Relaxed structures: Fd-3m PrMg2(100) on I-42m Cu2ZnSiTe4(001)

1 cell of PrMg2(100) on 1 of Cu2ZnSiTe4(001), with [01-1] along [100]; the film is strained by −3.1% and −3.1% in the plane and +2.1% along its normal. The learned potential PET-MAD placed the film on the substrate, for up to three pairs of terminations. DFT then relaxed up to 6 Å on each side of the interface, with the rest of the substrate held and the rest of the film rigid, and the same atoms of each slab alone.

The interface (8 Cu, 12 Mg, 6 Pr, 4 Si, 16 Te and 4 Zn atoms), relaxed in r2SCAN+rVV10:
50
Lattice="5.952 0 0 0 5.952 0 0 0 48" pbc="T T F"
Cu 2.96 0.035 6.804
Te 4.754 1.608 6.94
Te 1.218 4.357 6.941
Zn 2.974 2.969 8.442
Si 5.948 5.951 8.514
Te 1.46 1.437 10.042
Te 4.487 4.514 10.039
Cu 2.976 0 11.469
Cu 0 2.976 11.469
Te 4.416 1.536 12.894
Te 1.536 4.416 12.894
Zn 0 0 14.43
Si 2.976 2.976 14.43
Te 1.536 1.536 15.966
Te 4.416 4.416 15.966
Cu 2.976 0 17.392
Cu 0 2.976 17.392
Te 4.512 1.44 18.817
Te 1.44 4.512 18.817
Si 0 0 20.353
Zn 2.976 2.976 20.353
Te 1.44 1.44 21.889
Te 4.512 4.512 21.889
Cu 2.976 0 23.314
Cu 0 2.976 23.314
Te 1.547 4.427 24.655
Te 4.28 1.617 24.816
Zn 0.023 0.046 26.026
Si 2.539 2.933 26.521
Te 4.582 4.196 27.518
Te 1.348 0.101 28.439
Cu 1.286 2.767 28.493
Pr 4.272 1.279 28.71
Mg 2.788 4.181 30.236
Mg 5.833 4.215 30.311
Pr 1.299 1.344 31.337
Mg 4.265 5.8 32.377
Mg 4.273 2.795 32.454
Pr 1.296 4.332 33.64
Mg 2.78 1.332 34.682
Mg 5.755 1.332 34.677
Pr 4.268 4.309 35.792
Mg 1.289 2.816 36.904
Mg 1.292 5.8 36.902
Pr 4.263 1.331 38.063
Mg 2.771 4.305 39.096
Mg 5.761 4.307 39.101
Pr 1.296 1.33 40.205
Mg 4.269 2.825 41.247
Mg 4.267 5.794 41.246

The strained slab of Fd-3m PrMg2(100) alone (12 Mg and 6 Pr atoms), relaxed in r2SCAN+rVV10:
18
Lattice="5.952 0 0 0 5.952 0 0 0 25.6" pbc="T T F"
Pr 4.216 1.377 6.871
Mg 5.763 4.354 7.639
Mg 2.704 4.353 7.659
Pr 1.262 1.379 8.8
Mg 4.247 2.856 9.896
Mg 4.247 5.85 9.895
Pr 1.266 4.351 11.062
Mg 2.766 1.376 12.148
Mg 5.742 1.376 12.144
Pr 4.254 4.353 13.258
Mg 1.275 2.861 14.37
Mg 1.278 5.844 14.368
Pr 4.249 1.375 15.53
Mg 2.757 4.35 16.563
Mg 5.747 4.351 16.567
Pr 1.282 1.374 17.671
Mg 4.255 2.869 18.713
Mg 4.253 5.839 18.712

The interface (8 Cu, 12 Mg, 6 Pr, 4 Si, 16 Te and 4 Zn atoms), relaxed in r2SCAN+rVV10:
50
Lattice="5.952 0 0 0 5.952 0 0 0 50.4" pbc="T T F"
Cu 2.96 0.035 7.464
Te 4.754 1.608 7.6
Te 1.218 4.357 7.601
Zn 2.974 2.969 9.102
Si 5.948 5.951 9.174
Te 1.46 1.437 10.702
Te 4.487 4.514 10.699
Cu 2.976 0 12.129
Cu 0 2.976 12.129
Te 4.416 1.536 13.554
Te 1.536 4.416 13.554
Zn 0 0 15.09
Si 2.976 2.976 15.09
Te 1.536 1.536 16.627
Te 4.416 4.416 16.627
Cu 2.976 0 18.052
Cu 0 2.976 18.052
Te 4.512 1.44 19.477
Te 1.44 4.512 19.477
Si 0 0 21.013
Zn 2.976 2.976 21.013
Te 1.44 1.44 22.549
Te 4.512 4.512 22.549
Cu 2.976 0 23.975
Cu 0 2.976 23.975
Te 4.386 1.533 25.374
Te 1.572 4.414 25.432
Zn 0.075 0.107 26.836
Si 3.332 3.252 27
Te 1.485 1.878 28.234
Te 5.07 5.659 29.557
Mg 3.925 2.916 29.714
Cu 1.129 3.011 30.541
Pr 2.156 5.892 30.776
Mg 5.261 1.429 32.074
Mg 5.305 4.295 32.154
Pr 2.275 2.871 33.185
Mg 0.779 5.877 34.296
Mg 3.738 5.862 34.256
Pr 5.223 2.898 35.472
Mg 2.249 1.408 36.557
Mg 2.249 4.384 36.561
Pr 5.23 5.872 37.613
Mg 0.752 2.898 38.77
Mg 3.732 2.895 38.773
Pr 2.278 5.869 39.912
Mg 5.219 1.399 40.998
Mg 5.215 4.387 40.997
Pr 2.197 2.907 41.969
Mg 3.467 5.879 43.002

The strained slab of Fd-3m PrMg2(100) alone (12 Mg and 6 Pr atoms), relaxed in r2SCAN+rVV10:
18
Lattice="5.952 0 0 0 5.952 0 0 0 25.92" pbc="T T F"
Mg 3.406 2.885 6.479
Pr 2.187 5.862 7.572
Mg 5.194 1.404 8.473
Mg 5.193 4.373 8.474
Pr 2.233 2.89 9.578
Mg 0.735 5.866 10.721
Mg 3.693 5.867 10.725
Pr 5.199 2.891 11.862
Mg 2.216 1.405 12.964
Mg 2.216 4.381 12.968
Pr 5.196 5.869 14.019
Mg 0.719 2.895 15.177
Mg 3.699 2.892 15.18
Pr 2.244 5.866 16.319
Mg 5.185 1.396 17.405
Mg 5.182 4.384 17.404
Pr 2.164 2.904 18.376
Mg 3.434 5.875 19.409

The interface (8 Cu, 12 Mg, 6 Pr, 4 Si, 16 Te and 4 Zn atoms), relaxed in r2SCAN+rVV10:
50
Lattice="5.952 0 0 0 5.952 0 0 0 48" pbc="T T F"
Cu 2.96 0.035 6.556
Te 4.754 1.608 6.692
Te 1.218 4.357 6.692
Zn 2.974 2.969 8.194
Si 5.948 5.951 8.266
Te 1.46 1.437 9.794
Te 4.487 4.514 9.791
Cu 2.976 0 11.221
Cu 0 2.976 11.221
Te 4.416 1.536 12.646
Te 1.536 4.416 12.646
Zn 0 0 14.182
Si 2.976 2.976 14.182
Te 1.536 1.536 15.718
Te 4.416 4.416 15.718
Cu 2.976 0 17.144
Cu 0 2.976 17.144
Te 4.512 1.44 18.569
Te 1.44 4.512 18.569
Si 0 0 20.105
Zn 2.976 2.976 20.105
Te 1.44 1.44 21.641
Te 4.512 4.512 21.641
Cu 2.976 0 23.066
Cu 0 2.976 23.066
Te 4.455 1.49 24.51
Te 1.491 4.462 24.479
Si 3.032 3.057 25.982
Zn 0.015 5.951 26.118
Te 1.56 1.644 27.65
Te 4.585 4.289 27.782
Mg 3.624 0.307 29.524
Cu 5.437 2.535 29.497
Mg 0.661 5.864 29.755
Pr 2.361 3.085 30.58
Mg 5.277 4.352 31.816
Mg 5.236 1.413 31.854
Pr 2.29 5.869 32.863
Mg 0.83 2.894 34.017
Mg 3.765 2.898 34.011
Pr 5.274 5.872 35.154
Mg 2.298 1.409 36.263
Mg 2.297 4.384 36.261
Pr 5.274 2.894 37.316
Mg 0.808 5.872 38.475
Mg 3.783 5.872 38.468
Pr 2.295 2.898 39.616
Mg 5.266 1.428 40.715
Mg 5.268 4.365 40.715
Pr 2.293 5.869 41.52

The strained slab of Fd-3m PrMg2(100) alone (12 Mg and 6 Pr atoms), relaxed in r2SCAN+rVV10:
18
Lattice="5.952 0 0 0 5.952 0 0 0 25.6" pbc="T T F"
Mg 0.847 5.868 6.878
Mg 3.8 5.869 6.878
Pr 2.323 2.893 7.964
Mg 5.299 1.419 9.026
Mg 5.299 4.37 9.027
Pr 2.323 5.873 10.052
Mg 0.844 2.896 11.215
Mg 3.803 2.896 11.215
Pr 5.299 5.872 12.353
Mg 2.322 1.41 13.462
Mg 2.321 4.385 13.46
Pr 5.298 2.895 14.515
Mg 0.832 5.872 15.675
Mg 3.807 5.872 15.667
Pr 2.32 2.899 16.815
Mg 5.291 1.429 17.915
Mg 5.292 4.365 17.915
Pr 2.318 5.87 18.72
